Relaxed surfaces of ThAs (Fm-3m)

Miller indices refer to the conventional cell with roughly a = 6.0 Å. A slab's termination, or an adsorbate's site, needn't be the most stable one. Unless it was free, the lattice is the bulk crystal's, which may come from another functional.

A (111) slab with As beyond the crystal's formula (4 As and 3 Th atoms), relaxed in r2SCAN:
7
Lattice="4.251 0 0 -2.1255 3.6814 0 0 0 26.0327" pbc="T T F"
As 0 2.454 7.911
Th 0 0 9.277
As 2.125 1.227 11.323
Th 0 2.454 13.016
As 0 0 14.709
Th 2.125 1.227 16.756
As 0 2.454 18.122

A (111) slab (8 As and 8 Th atoms), relaxed in r2SCAN:
16
Lattice="4.251 0 0 0 7.3629 0 0 0 29.5036" pbc="T T F"
Th 0 7.249 8.202
As 2.125 1.306 9.464
As 0 4.869 9.554
Th 0 2.441 11.239
Th 2.125 6.132 11.293
As 0 0.01 13.031
As 2.125 3.663 13.012
Th 0 4.923 14.737
Th 2.125 1.213 14.766
As 0 2.473 16.491
As 2.125 6.126 16.473
Th 0 0.004 18.211
Th 2.125 3.695 18.264
As 2.125 1.266 19.949
As 0 4.83 20.04
Th 2.125 6.249 21.302

A (111) slab (8 As and 8 Th atoms), relaxed in r2SCAN:
16
Lattice="4.251 0 0 0 7.3629 0 0 0 29.5036" pbc="T T F"
As 0 2.381 7.989
Th 2.125 3.623 9.46
Th 0 0.063 9.589
As 0 4.901 11.241
As 2.125 1.241 11.277
Th 0 2.466 13.021
Th 2.125 6.123 13.002
As 0 0 14.752
As 2.125 3.681 14.752
Th 2.125 1.24 16.502
Th 0 4.896 16.482
As 2.125 6.122 18.227
As 0 2.462 18.263
Th 0 7.3 19.914
Th 2.125 3.74 20.043
As 0 4.982 21.514

A (111) slab with Th beyond the crystal's formula (3 As and 4 Th atoms), relaxed in r2SCAN:
7
Lattice="4.251 0 0 -2.1255 3.6814 0 0 0 26.0327" pbc="T T F"
Th 0 0 7.944
As 2.125 1.227 9.546
Th 0 2.454 11.242
As 0 0 13.016
Th 2.125 1.227 14.791
As 0 2.454 16.486
Th 0 0 18.089
